Relaxed structures from a DFT study of O on Si's site at the coherent twin boundary on (111) in SiC (F-43m)

They can include metastable forms and reference structures, such as a clean host or a free molecule. Learned potentials proposed many of the starting structures, and made any amorphous part.

A guest at one site (C168OSi167), relaxed in r2SCAN:
336
Lattice="9.2414 -5.3355 0 0 10.671 0 0 0 35.2273" pbc="T T T"
C 4.621 -2.668 1.875
C 7.701 -2.668 1.874
C 0.001 -0.001 1.875
C 3.081 0 1.874
C 6.161 0 1.874
C 1.541 2.668 1.874
C 4.621 2.668 1.874
C 7.702 2.668 1.875
C 0 5.335 1.874
C 3.081 5.335 1.875
C 6.162 5.335 1.874
C 1.541 8.003 1.874
Si 6.162 -3.558 2.501
Si 1.541 -0.89 2.501
Si 4.621 -0.89 2.501
Si 7.701 -0.889 2.5
Si 0 1.778 2.501
Si 3.081 1.778 2.501
Si 6.161 1.779 2.501
Si 1.541 4.446 2.501
Si 4.622 4.446 2.501
Si 7.702 4.446 2.502
Si 0.001 7.114 2.501
Si 3.081 7.114 2.502
C 6.161 -3.558 4.388
C 4.621 -0.89 4.388
C 7.699 -0.888 4.386
C 0 1.778 4.388
C 3.081 1.778 4.387
C 6.162 1.779 4.388
C 1.54 4.447 4.388
C 4.623 4.446 4.388
C 7.702 4.446 4.39
C 0.001 7.114 4.388
C 3.082 7.114 4.39
C 1.541 9.78 4.388
Si 7.701 -4.447 5.016
Si 3.081 -1.779 5.017
Si 6.16 -1.78 5.014
Si 9.239 -1.777 5.011
Si 1.541 0.888 5.012
Si 4.622 0.889 5.014
Si 7.702 0.891 5.014
Si 3.082 3.557 5.012
Si 6.162 3.557 5.017
Si 1.541 6.225 5.016
Si 4.622 6.224 5.017
Si 0.001 8.892 5.017
C 3.082 -1.779 6.904
C 6.16 -1.782 6.9
C 9.236 -1.775 6.894
C 1.541 0.888 6.896
C 4.624 0.887 6.9
C 7.704 0.892 6.9
C 3.082 3.557 6.896
C 6.162 3.556 6.904
C 1.541 6.226 6.903
C 4.621 6.223 6.905
C 7.701 6.223 6.903
C 0.002 8.893 6.905
Si 7.7 -2.669 7.533
Si 0.001 0.001 7.532
Si 3.084 0.001 7.532
Si 6.168 -0.004 7.529
Si 1.534 2.671 7.512
Si 4.622 2.665 7.532
Si 7.703 2.669 7.539
Si 0 5.337 7.533
Si 3.08 5.334 7.532
Si 6.161 5.334 7.538
Si 1.542 8.004 7.538
Si 4.621 8.001 7.539
C 7.698 -2.671 9.425
C 0.003 0.006 9.428
C 3.083 0.005 9.426
C 6.176 -0.008 9.413
C 1.524 2.677 9.39
C 4.617 2.663 9.426
C 7.705 2.673 9.435
C 0.001 5.34 9.425
C 3.077 5.33 9.428
C 6.16 5.332 9.432
C 1.543 8.006 9.432
C 4.618 7.998 9.435
Si 9.232 -1.773 10.047
Si 1.544 0.915 10.015
Si 4.631 0.883 10.044
Si 3.06 3.541 10.015
Si 7.701 -4.446 10.055
Si 3.082 -1.773 10.059
Si 6.16 -1.783 10.058
Si 7.705 0.893 10.058
Si 6.157 3.553 10.059
Si 1.54 6.225 10.055
Si 4.615 6.213 10.059
Si 0.008 8.904 10.059
C 3.087 -1.77 11.947
C 6.161 -1.812 11.947
C 9.208 -1.759 11.938
C 4.835 0.765 11.869
C 7.73 0.906 11.947
C 1.561 1.051 11.899
C 2.951 3.458 11.899
C 6.156 3.547 11.947
C 1.545 6.227 11.942
C 4.59 6.17 11.947
C 7.702 6.22 11.943
C 0.032 8.946 11.947
O 2.75 1.969 12.309
Si 9.216 -3.518 12.577
Si 4.63 -0.909 12.586
Si 7.685 -0.88 12.575
Si 1.597 -0.808 12.582
Si 6.183 1.78 12.586
Si 1.494 4.449 12.577
Si 4.579 4.357 12.582
Si 7.703 4.451 12.577
Si 0.023 7.141 12.576
Si 3.077 7.11 12.577
Si 6.149 7.081 12.576
C 9.238 -3.548 14.46
C 1.55 -0.873 14.463
C 4.623 -0.897 14.471
C 7.695 -0.886 14.463
C 6.169 1.78 14.471
C 1.531 4.445 14.46
C 4.611 4.429 14.463
C 7.704 4.448 14.463
C 0.006 7.122 14.463
C 3.081 7.111 14.463
C 6.157 7.105 14.463
C 3.086 1.775 14.728
Si 7.695 -2.665 15.091
Si 0.003 0.008 15.09
Si 3.091 -0.014 15.115
Si 6.158 0.002 15.097
Si 9.236 0.004 15.091
Si 1.529 2.674 15.107
Si 4.638 2.666 15.115
Si 7.706 2.671 15.096
Si 3.075 5.329 15.09
Si 6.158 5.328 15.088
Si 1.545 8.01 15.088
Si 4.621 7.997 15.096
C 7.698 -2.666 16.98
C 0.002 0.003 16.978
C 3.084 -0.014 17.008
C 6.16 0.001 16.984
C 9.238 0.002 16.98
C 1.528 2.675 17.001
C 4.634 2.672 17.008
C 7.705 2.67 16.983
C 3.079 5.332 16.978
C 6.161 5.332 16.978
C 1.543 8.005 16.978
C 4.621 7.998 16.983
Si 7.701 -4.446 17.606
Si 6.159 -1.779 17.61
Si 9.234 -1.774 17.617
Si 1.542 0.89 17.614
Si 4.622 0.889 17.62
Si 7.7 0.891 17.61
Si 3.08 3.555 17.614
Si 6.169 3.56 17.621
Si 1.54 6.225 17.606
Si 4.62 6.22 17.608
Si 0.004 8.895 17.608
Si 3.082 8.885 17.621
C 7.702 -4.446 19.495
C 6.16 -1.779 19.498
C 9.237 -1.776 19.503
C 1.54 0.889 19.501
C 4.622 0.888 19.505
C 7.701 0.89 19.498
C 3.081 3.558 19.501
C 6.166 3.559 19.506
C 1.54 6.224 19.495
C 4.621 6.222 19.496
C 0.002 8.894 19.496
C 3.081 8.887 19.506
Si 6.161 -3.558 20.123
Si 1.542 -0.89 20.127
Si 4.621 -0.891 20.129
Si 7.699 -0.888 20.128
Si 0 1.779 20.126
Si 3.081 1.778 20.128
Si 6.162 1.779 20.129
Si 1.539 4.446 20.126
Si 4.622 4.445 20.127
Si 7.705 4.448 20.127
Si 0.001 7.115 20.123
Si 3.081 7.11 20.127
C 6.161 -3.558 22.011
C 1.541 -0.89 22.014
C 4.621 -0.89 22.015
C 7.7 -0.889 22.014
C 0 1.779 22.013
C 3.081 1.778 22.014
C 6.162 1.779 22.015
C 1.54 4.447 22.013
C 4.622 4.446 22.014
C 7.704 4.447 22.014
C 0.001 7.114 22.011
C 3.081 7.112 22.014
Si 4.621 -2.669 22.64
Si 7.701 -2.668 22.639
Si 0.001 0 22.641
Si 3.081 0 22.64
Si 6.161 0 22.641
Si 1.54 2.668 22.639
Si 4.621 2.668 22.64
Si 7.703 2.668 22.64
Si 0 5.336 22.639
Si 3.081 5.334 22.641
Si 6.162 5.335 22.639
Si 1.541 8.003 22.639
C 4.621 -2.669 24.526
C 7.701 -2.668 24.526
C 0.001 0 24.526
C 3.081 0 24.526
C 6.161 0 24.527
C 1.541 2.668 24.526
C 4.621 2.668 24.526
C 7.702 2.668 24.526
C 0 5.336 24.526
C 3.081 5.335 24.526
C 6.162 5.335 24.526
C 1.541 8.003 24.526
Si 7.702 -4.446 25.157
Si 3.081 -1.779 25.157
Si 6.161 -1.779 25.158
Si 1.541 0.889 25.158
Si 4.621 0.889 25.158
Si 7.702 0.889 25.158
Si 0 3.557 25.157
Si 3.081 3.557 25.158
Si 6.162 3.557 25.157
Si 1.541 6.224 25.157
Si 4.621 6.224 25.158
Si 0.001 8.892 25.158
C 7.702 -4.446 27.049
C 3.081 -1.779 27.049
C 6.161 -1.779 27.05
C 1.541 0.889 27.05
C 4.621 0.889 27.05
C 7.702 0.889 27.05
C 0 3.557 27.049
C 3.081 3.557 27.05
C 6.162 3.557 27.049
C 1.541 6.225 27.049
C 4.621 6.224 27.049
C 0.001 8.892 27.05
Si 4.621 -2.668 27.674
Si 7.702 -2.668 27.674
Si 0.001 0 27.674
Si 3.081 0 27.675
Si 6.161 0 27.674
Si 1.541 2.668 27.675
Si 4.621 2.668 27.675
Si 7.702 2.668 27.674
Si 0.001 5.335 27.674
Si 3.081 5.335 27.674
Si 6.162 5.335 27.674
Si 1.541 8.003 27.674
C 4.621 -2.668 29.561
C 7.702 -2.668 29.561
C 0.001 0 29.561
C 3.081 0 29.561
C 6.161 0 29.561
C 1.541 2.668 29.561
C 4.621 2.668 29.561
C 7.702 2.668 29.561
C 0.001 5.335 29.561
C 3.081 5.335 29.561
C 6.161 5.335 29.561
C 1.541 8.003 29.561
Si 6.161 -3.557 30.188
Si 1.541 -0.889 30.188
Si 4.621 -0.889 30.188
Si 7.702 -0.889 30.188
Si 0.001 1.778 30.188
Si 3.081 1.778 30.188
Si 6.161 1.778 30.188
Si 1.541 4.446 30.188
Si 4.621 4.446 30.188
Si 7.702 4.446 30.188
Si 0.001 7.114 30.188
Si 3.081 7.114 30.188
C 6.161 -3.557 32.075
C 1.541 -0.889 32.075
C 4.621 -0.889 32.075
C 7.702 -0.889 32.075
C 0.001 1.778 32.075
C 3.081 1.778 32.075
C 6.161 1.778 32.075
C 1.541 4.446 32.075
C 4.621 4.446 32.075
C 7.702 4.446 32.075
C 0.001 7.114 32.075
C 3.081 7.114 32.075
Si 7.702 -4.446 32.701
Si 3.081 -1.779 32.701
Si 6.161 -1.779 32.701
Si 1.541 0.889 32.701
Si 4.621 0.889 32.701
Si 7.702 0.889 32.701
Si 0 3.557 32.701
Si 3.081 3.557 32.701
Si 6.162 3.557 32.701
Si 1.541 6.225 32.701
Si 4.621 6.225 32.702
Si 0.001 8.892 32.702
C 7.702 -4.447 34.588
C 3.081 -1.779 34.588
C 6.161 -1.779 34.588
C 1.541 0.889 34.588
C 4.621 0.889 34.588
C 7.702 0.889 34.588
C 0 3.557 34.588
C 3.081 3.557 34.588
C 6.162 3.557 34.588
C 1.541 6.224 34.588
C 4.621 6.224 34.588
C 0.001 8.892 34.588
Si 4.621 -2.668 35.215
Si 7.702 -2.668 35.215
Si 0.001 0 35.215
Si 3.081 0 35.215
Si 6.161 0 35.215
Si 1.541 2.668 35.215
Si 4.621 2.668 35.215
Si 7.702 2.668 35.215
Si 0 5.335 35.215
Si 3.081 5.335 35.215
Si 6.162 5.335 35.215
Si 1.541 8.003 35.215

A guest at one site (C168OSi167), relaxed in r2SCAN:
336
Lattice="9.2414 -5.3355 0 0 10.671 0 0 0 35.2273" pbc="T T T"
C 4.622 -2.668 1.879
C 7.703 -2.668 1.879
C 0.001 -0.001 1.879
C 3.082 -0.001 1.879
C 6.162 -0.001 1.879
C 1.542 2.667 1.879
C 4.622 2.667 1.879
C 7.703 2.667 1.879
C 0.002 5.335 1.879
C 3.082 5.335 1.879
C 6.162 5.335 1.879
C 1.542 8.003 1.879
Si 6.162 -3.558 2.505
Si 1.542 -0.89 2.506
Si 4.622 -0.89 2.506
Si 7.703 -0.89 2.506
Si 0.002 1.778 2.506
Si 3.082 1.778 2.506
Si 6.162 1.778 2.506
Si 1.542 4.446 2.506
Si 4.622 4.445 2.506
Si 7.703 4.445 2.506
Si 0.002 7.113 2.506
Si 3.082 7.114 2.506
C 6.162 -3.557 4.392
C 1.542 -0.89 4.393
C 4.622 -0.89 4.392
C 7.703 -0.89 4.392
C 0.002 1.778 4.393
C 3.082 1.778 4.393
C 6.163 1.777 4.393
C 1.542 4.446 4.393
C 4.622 4.445 4.392
C 7.703 4.445 4.393
C 0.002 7.113 4.393
C 3.081 7.114 4.392
Si 7.703 -4.447 5.018
Si 3.082 -1.779 5.02
Si 6.162 -1.778 5.018
Si 1.542 0.889 5.019
Si 4.622 0.889 5.02
Si 7.703 0.888 5.02
Si 0.002 3.557 5.019
Si 3.082 3.556 5.02
Si 6.162 3.555 5.019
Si 1.542 6.224 5.02
Si 4.621 6.224 5.018
Si 0.002 8.891 5.019
C 7.702 -4.447 6.903
C 3.082 -1.779 6.906
C 6.162 -1.777 6.903
C 1.543 0.889 6.905
C 4.622 0.889 6.906
C 7.703 0.889 6.907
C 0.003 3.557 6.905
C 3.082 3.556 6.907
C 6.162 3.555 6.905
C 1.542 6.224 6.906
C 4.621 6.224 6.903
C 0.002 8.891 6.905
Si 4.624 -2.669 7.534
Si 7.702 -2.666 7.532
Si 0.002 -0.001 7.534
Si 3.083 -0.001 7.538
Si 6.162 0 7.539
Si 1.542 2.667 7.538
Si 4.622 2.667 7.539
Si 7.703 2.667 7.538
Si 0.002 5.335 7.539
Si 3.081 5.334 7.539
Si 6.16 5.334 7.532
Si 1.542 8.002 7.538
C 4.627 -2.671 9.424
C 7.702 -2.664 9.42
C 0.001 0 9.425
C 3.084 -0.001 9.431
C 6.163 0.001 9.432
C 1.542 2.666 9.431
C 4.622 2.667 9.432
C 7.704 2.668 9.431
C 0.001 5.335 9.432
C 3.08 5.334 9.432
C 6.158 5.333 9.42
C 1.543 8.001 9.431
Si 7.696 -4.443 10.032
Si 3.089 -1.783 10.051
Si 6.163 -1.778 10.053
Si 1.542 0.886 10.054
Si 4.623 0.89 10.061
Si 7.703 0.89 10.059
Si 0 3.555 10.052
Si 3.081 3.555 10.059
Si 6.163 3.558 10.052
Si 1.541 6.223 10.061
Si 4.621 6.223 10.053
Si 0.004 8.893 10.054
C 7.687 -4.438 11.905
C 3.096 -1.787 11.93
C 6.164 -1.775 11.941
C 9.238 -1.784 11.943
C 1.538 0.884 11.942
C 7.704 0.892 11.948
C 3.08 3.553 11.948
C 6.164 3.563 11.943
C 4.619 6.221 11.941
C 0.003 8.897 11.942
C 4.625 0.894 11.951
C 1.539 6.219 11.951
Si 9.222 -3.574 12.533
Si 7.706 4.471 12.533
Si 6.153 -3.552 12.564
Si 1.551 -0.895 12.562
Si 4.626 -0.887 12.576
Si 7.702 -0.889 12.572
Si 3.078 1.774 12.577
Si 6.169 1.79 12.576
Si 1.535 4.434 12.576
Si 4.621 4.446 12.572
Si 0.003 7.119 12.577
Si 3.081 7.109 12.576
C 9.113 -3.655 14.417
C 1.757 -1.014 14.386
C 7.722 4.607 14.417
C 6.129 -3.538 14.456
C 4.651 -0.874 14.465
C 7.707 -0.888 14.461
C 3.077 1.768 14.466
C 6.194 1.832 14.465
C 1.51 4.391 14.465
C 4.622 4.441 14.461
C 0.007 7.123 14.466
C 3.082 7.08 14.465
O 8.911 -5.145 14.826
Si 4.606 -2.659 15.092
Si 7.655 -2.665 15.095
Si 3.104 0.001 15.104
Si 6.185 0.027 15.094
Si 9.239 -0.004 15.095
Si 1.499 2.578 15.1
Si 4.623 2.673 15.095
Si 7.759 2.748 15.1
Si 3.07 5.302 15.094
Si 6.136 5.374 15.095
Si 1.551 7.983 15.104
C 4.616 -2.665 16.98
C 7.693 -2.67 16.978
C 3.09 0.001 16.989
C 6.168 0.008 16.981
C 1.532 2.65 16.981
C 4.624 2.669 16.981
C 7.712 2.684 16.981
C 0.001 5.332 16.981
C 3.077 5.326 16.981
C 6.159 5.344 16.978
C 1.544 7.995 16.989
C 0.007 -0.004 17.246
Si 7.691 -4.44 17.624
Si 3.079 -1.777 17.615
Si 6.157 -1.775 17.609
Si 9.237 -1.785 17.608
Si 1.559 0.887 17.633
Si 4.627 0.892 17.614
Si 7.707 0.896 17.606
Si 3.078 3.549 17.606
Si 6.165 3.565 17.608
Si 1.541 6.218 17.614
Si 4.616 6.227 17.609
Si 0.011 8.878 17.633
C 7.69 -4.44 19.519
C 3.081 -1.778 19.502
C 6.159 -1.777 19.497
C 1.555 0.893 19.526
C 4.626 0.891 19.501
C 7.705 0.891 19.496
C 0 3.554 19.496
C 3.081 3.553 19.496
C 6.164 3.559 19.496
C 1.541 6.219 19.501
C 4.618 6.226 19.497
C 0.004 8.878 19.526
Si 6.155 -3.553 20.135
Si 1.543 -0.89 20.138
Si 4.621 -0.888 20.128
Si 7.701 -0.89 20.124
Si 0.001 1.776 20.132
Si 3.089 1.781 20.139
Si 6.166 1.78 20.126
Si 1.541 4.441 20.126
Si 4.621 4.446 20.124
Si 7.704 4.447 20.132
Si 0.003 7.106 20.139
Si 3.079 7.113 20.128
C 6.157 -3.555 22.021
C 1.543 -0.891 22.023
C 4.622 -0.889 22.016
C 7.702 -0.89 22.013
C 0.001 1.779 22.019
C 3.087 1.78 22.024
C 6.164 1.779 22.014
C 1.541 4.443 22.014
C 4.622 4.446 22.013
C 7.702 4.445 22.019
C 0.002 7.108 22.024
C 3.081 7.113 22.016
Si 4.619 -2.667 22.645
Si 7.701 -2.668 22.643
Si 0.001 -0.001 22.645
Si 3.083 0 22.646
Si 6.163 0 22.641
Si 1.543 2.666 22.645
Si 4.625 2.669 22.645
Si 7.704 2.667 22.645
Si 0.001 5.331 22.645
Si 3.081 5.334 22.641
Si 6.161 5.336 22.643
Si 1.541 8.001 22.646
C 4.621 -2.668 24.531
C 7.702 -2.668 24.53
C 0.001 -0.001 24.531
C 3.083 0 24.532
C 6.163 0 24.528
C 1.542 2.667 24.531
C 4.624 2.668 24.531
C 7.703 2.667 24.531
C 0.001 5.333 24.531
C 3.082 5.334 24.528
C 6.162 5.335 24.53
C 1.542 8.002 24.532
Si 7.702 -4.447 25.161
Si 3.081 -1.779 25.163
Si 6.162 -1.779 25.161
Si 1.542 0.889 25.162
Si 4.623 0.889 25.162
Si 7.703 0.888 25.162
Si 0.001 3.555 25.163
Si 3.082 3.556 25.162
Si 6.163 3.557 25.163
Si 1.542 6.223 25.162
Si 4.621 6.224 25.161
Si 0.001 8.892 25.162
C 7.702 -4.447 27.054
C 3.082 -1.779 27.055
C 6.162 -1.779 27.053
C 1.542 0.889 27.054
C 4.623 0.889 27.054
C 7.703 0.888 27.054
C 0.001 3.556 27.054
C 3.082 3.556 27.054
C 6.163 3.557 27.054
C 1.542 6.224 27.054
C 4.622 6.224 27.053
C 0.001 8.892 27.054
Si 4.622 -2.668 27.679
Si 7.702 -2.668 27.679
Si 0.001 -0.001 27.679
Si 3.082 0 27.679
Si 6.162 -0.001 27.679
Si 1.542 2.667 27.679
Si 4.622 2.667 27.679
Si 7.703 2.667 27.679
Si 0.001 5.334 27.679
Si 3.082 5.335 27.679
Si 6.162 5.335 27.679
Si 1.542 8.002 27.679
C 4.622 -2.668 29.565
C 7.702 -2.668 29.565
C 0.001 -0.001 29.565
C 3.082 -0.001 29.565
C 6.162 -0.001 29.565
C 1.542 2.667 29.565
C 4.622 2.667 29.565
C 7.703 2.667 29.565
C 0.001 5.335 29.565
C 3.082 5.335 29.565
C 6.162 5.335 29.565
C 1.542 8.002 29.565
Si 6.162 -3.558 30.192
Si 1.542 -0.89 30.192
Si 4.622 -0.89 30.192
Si 7.703 -0.89 30.192
Si 0.001 1.778 30.192
Si 3.082 1.778 30.192
Si 6.162 1.778 30.192
Si 1.542 4.446 30.192
Si 4.622 4.446 30.192
Si 7.703 4.446 30.192
Si 0.001 7.113 30.192
Si 3.082 7.113 30.192
C 6.162 -3.558 32.079
C 1.542 -0.89 32.079
C 4.622 -0.89 32.079
C 7.703 -0.89 32.079
C 0.001 1.778 32.079
C 3.082 1.778 32.079
C 6.162 1.778 32.079
C 1.542 4.446 32.079
C 4.622 4.446 32.079
C 7.703 4.446 32.079
C 0.001 7.113 32.079
C 3.082 7.113 32.079
Si 7.703 -4.447 32.706
Si 3.082 -1.779 32.706
Si 6.162 -1.779 32.706
Si 1.542 0.889 32.706
Si 4.622 0.889 32.706
Si 7.703 0.889 32.706
Si 0.002 3.556 32.706
Si 3.082 3.556 32.706
Si 6.162 3.556 32.706
Si 1.542 6.224 32.706
Si 4.622 6.224 32.706
Si 0.001 8.892 32.706
C 7.703 -4.447 34.593
C 3.082 -1.779 34.593
C 6.162 -1.779 34.593
C 1.542 0.889 34.593
C 4.622 0.889 34.593
C 7.703 0.889 34.593
C 0.002 3.556 34.593
C 3.082 3.556 34.593
C 6.162 3.556 34.593
C 1.542 6.224 34.593
C 4.622 6.224 34.593
C 0.001 8.892 34.593
Si 4.622 -2.668 35.219
Si 7.703 -2.668 35.219
Si 0.001 -0.001 35.219
Si 3.082 -0.001 35.219
Si 6.162 -0.001 35.219
Si 1.542 2.667 35.219
Si 4.622 2.667 35.219
Si 7.703 2.667 35.219
Si 0.002 5.335 35.219
Si 3.082 5.335 35.219
Si 6.162 5.335 35.219
Si 1.542 8.003 35.219
